Relaxed structures: Fm-3m NaF(100) on Pbca HfO2(010)

5 cells of NaF(100) on 2 of HfO2(010), with [031] along [10-1]; the film is strained by +2.6% and −0.9% in the plane and +0.0% along its normal. The learned potential PET-MAD placed the film on the substrate, for up to three pairs of terminations. DFT then relaxed up to 6 Å on each side of the interface, with the rest of the substrate held and the rest of the film rigid, and the same atoms of each slab alone.

The interface (40 F, 32 Hf, 40 Na and 64 O atoms), relaxed in r2SCAN+rVV10:
176
Lattice="5.037 5.2138 0 -5.037 5.2138 0 0 0 51.2" pbc="T T F"
O -2.98 3.417 6.879
O 2.057 3.417 6.879
O -0.464 4.408 6.881
O -0.464 9.621 6.881
Hf -1.346 2.945 7.887
Hf -3.865 4.876 7.886
Hf 1.172 4.876 7.886
Hf -1.346 8.159 7.887
O -0.033 1.41 8.695
O -2.551 6.411 8.694
O 2.486 6.411 8.694
O -0.033 6.624 8.695
O -2.48 3.921 9.307
O 0.038 3.901 9.308
O 2.557 3.921 9.307
O 0.038 9.114 9.308
Hf 1.271 2.375 10.143
Hf -1.247 5.445 10.142
Hf 3.79 5.445 10.142
Hf 1.271 7.589 10.143
O 0.634 0.657 11.085
O -1.885 1.951 11.087
O 0.634 5.871 11.085
O -1.885 7.165 11.087
O 0.655 3.249 11.901
O -1.864 4.573 11.901
O 3.173 4.573 11.901
O 0.655 8.463 11.901
Hf -1.23 2.79 12.842
Hf -3.749 5.031 12.842
Hf 1.288 5.031 12.842
Hf -1.23 8.004 12.842
O -0.012 1.242 13.756
O -0.012 6.456 13.756
O -2.531 6.579 13.756
O 2.506 6.579 13.756
O -2.506 3.849 14.225
O 2.531 3.849 14.225
O 0.012 3.972 14.225
O 0.012 9.185 14.225
Hf 1.23 2.424 15.139
Hf -1.288 5.397 15.139
Hf 3.749 5.397 15.139
Hf 1.23 7.638 15.139
O -0.662 1.962 16.072
O -3.181 5.859 16.072
O 1.856 5.859 16.072
O -0.662 7.176 16.072
O 1.856 3.252 16.892
O -0.662 4.569 16.892
O 4.375 4.569 16.892
O 1.856 8.466 16.892
Hf -1.288 2.79 17.826
Hf -3.807 5.031 17.826
Hf 1.23 5.031 17.826
Hf -1.288 8.004 17.826
O 0.012 1.365 18.74
O -2.506 6.456 18.74
O 2.531 6.456 18.74
O 0.012 6.579 18.74
O -0.012 3.849 19.208
O -2.531 3.972 19.208
O 2.506 3.972 19.208
O -0.012 9.063 19.208
Hf 1.288 2.424 20.122
Hf -1.23 5.397 20.122
Hf 3.807 5.397 20.122
Hf 1.288 7.638 20.122
O -1.846 1.97 21.046
O 0.663 5.853 21.047
O -4.379 5.855 21.064
O -1.871 7.173 21.078
O 0.644 3.252 21.851
O 3.157 4.549 21.875
O -1.866 4.579 21.878
O 0.649 8.472 21.901
Hf -1.219 2.833 22.81
Hf -3.744 5.039 22.825
Hf 1.263 4.964 22.8
Hf -1.269 8.03 22.829
O 0.015 6.464 23.637
O 2.525 6.541 23.614
O 0.015 1.311 23.698
O -2.501 6.544 23.747
O -2.518 3.81 24.23
O 0.011 3.968 24.214
O -0.018 9.265 24.242
O 2.505 3.845 24.27
Hf 1.149 7.564 24.944
Hf 3.685 5.561 25.001
Hf -1.249 5.445 25.171
Hf 1.295 2.257 25.259
O -0.509 7.162 26.003
O 2.075 6.235 26.095
O -0.368 1.585 26.191
O -2.936 5.835 26.162
F -0.659 4.346 26.812
F 1.971 3.062 27.035
Na 1.307 4.887 27.793
Na 0.473 0.757 28.043
Na -0.656 8.373 28.013
Na 2.443 7.261 28.162
Na -1.77 5.451 28.269
F -3.55 4.041 28.397
F 3.48 5.186 28.418
F 0.189 6.475 28.655
F 0.454 1.207 30.435
Na -3.68 4.193 30.588
F -1.69 5.316 30.605
Na 3.417 5.284 30.59
F 2.497 7.385 30.616
Na -0.606 3.258 30.687
F 1.365 4.25 30.651
Na 0.407 6.372 30.726
Na -2.625 7.455 30.719
F -0.662 8.439 30.714
Na 0.393 1.134 32.888
F -0.606 3.228 32.929
F -3.64 4.272 32.907
Na 1.41 4.282 32.932
Na -1.633 5.312 32.916
F 3.424 5.327 32.915
F -2.643 7.394 32.948
Na 2.415 7.401 32.916
Na -0.619 8.451 32.947
F 0.391 6.357 32.957
F 0.395 1.145 35.21
Na -0.613 3.23 35.21
Na -3.635 4.273 35.21
F 1.402 4.273 35.21
F -1.62 5.316 35.21
Na 3.417 5.316 35.21
Na 0.395 6.358 35.21
Na -2.628 7.401 35.21
F 2.409 7.401 35.21
F -0.613 8.444 35.21
Na 0.395 1.145 37.482
F -0.613 3.23 37.482
F -3.635 4.273 37.482
Na 1.402 4.273 37.482
Na -1.62 5.316 37.482
F 3.417 5.316 37.482
F 0.395 6.358 37.482
F -2.628 7.401 37.482
Na 2.409 7.401 37.482
Na -0.613 8.444 37.482
F 0.395 1.145 39.754
Na -0.613 3.23 39.754
Na -3.635 4.273 39.754
F 1.402 4.273 39.754
F -1.62 5.316 39.754
Na 3.417 5.316 39.754
Na 0.395 6.358 39.754
Na -2.628 7.401 39.754
F 2.409 7.401 39.754
F -0.613 8.444 39.754
Na 0.4 1.148 42.042
F -0.606 3.233 42.036
F -3.629 4.276 42.036
Na 1.407 4.276 42.042
Na -1.615 5.319 42.042
F 3.423 5.319 42.036
F 0.401 6.362 42.036
F -2.621 7.404 42.036
Na 2.415 7.405 42.042
Na -0.608 8.447 42.042
F 0.395 1.143 44.344
Na -0.614 3.229 44.311
Na -3.636 4.271 44.311
F 1.402 4.272 44.344
F -1.62 5.314 44.344
Na 3.416 5.314 44.311
Na 0.394 6.357 44.311
Na -2.629 7.4 44.311
F 2.41 7.4 44.344
F -0.613 8.443 44.344

The strained slab of Fm-3m NaF(100) alone (40 F and 40 Na atoms), relaxed in r2SCAN+rVV10:
80
Lattice="5.037 5.2138 0 -5.037 5.2138 0 0 0 30.24" pbc="T T F"
Na 0.399 1.144 7.147
F -0.608 3.227 7.129
F -3.63 4.271 7.13
Na 1.407 4.272 7.149
Na -1.618 5.314 7.148
F 3.422 5.314 7.131
F 0.399 6.356 7.13
F -2.623 7.401 7.131
Na 2.415 7.397 7.145
Na -0.608 8.443 7.147
F 0.399 1.145 9.424
Na -0.608 3.228 9.417
Na -3.63 4.273 9.421
F 1.406 4.273 9.425
F -1.616 5.316 9.424
Na 3.422 5.316 9.422
Na 0.398 6.359 9.421
Na -2.624 7.402 9.421
F 2.414 7.401 9.424
F -0.608 8.444 9.425
Na 0.4 1.145 11.709
F -0.607 3.231 11.707
F -3.629 4.274 11.708
Na 1.407 4.274 11.708
Na -1.614 5.315 11.709
F 3.423 5.316 11.708
F 0.401 6.359 11.708
F -2.622 7.402 11.708
Na 2.415 7.402 11.708
Na -0.607 8.444 11.709
F 0.402 1.146 13.992
Na -0.606 3.232 13.992
Na -3.628 4.274 13.992
F 1.409 4.274 13.992
F -1.613 5.317 13.992
Na 3.424 5.317 13.992
Na 0.402 6.36 13.992
Na -2.62 7.402 13.992
F 2.417 7.403 13.992
F -0.606 8.445 13.992
Na 0.402 1.146 16.263
F -0.606 3.232 16.263
F -3.628 4.274 16.263
Na 1.409 4.274 16.263
Na -1.613 5.317 16.263
F 3.424 5.317 16.263
F 0.402 6.36 16.263
F -2.62 7.402 16.263
Na 2.417 7.403 16.263
Na -0.606 8.445 16.263
F 0.402 1.146 18.535
Na -0.606 3.232 18.535
Na -3.628 4.274 18.535
F 1.409 4.274 18.535
F -1.613 5.317 18.535
Na 3.424 5.317 18.535
Na 0.402 6.36 18.535
Na -2.62 7.402 18.535
F 2.417 7.403 18.535
F -0.606 8.445 18.535
Na 0.407 1.149 20.823
F -0.599 3.235 20.818
F -3.622 4.278 20.818
Na 1.414 4.277 20.823
Na -1.608 5.32 20.823
F 3.43 5.32 20.818
F 0.408 6.363 20.818
F -2.614 7.406 20.818
Na 2.422 7.406 20.823
Na -0.6 8.448 20.823
F 0.402 1.145 23.126
Na -0.607 3.23 23.092
Na -3.629 4.273 23.092
F 1.409 4.273 23.126
F -1.613 5.316 23.126
Na 3.423 5.315 23.092
Na 0.401 6.358 23.092
Na -2.621 7.401 23.092
F 2.417 7.401 23.126
F -0.606 8.444 23.126
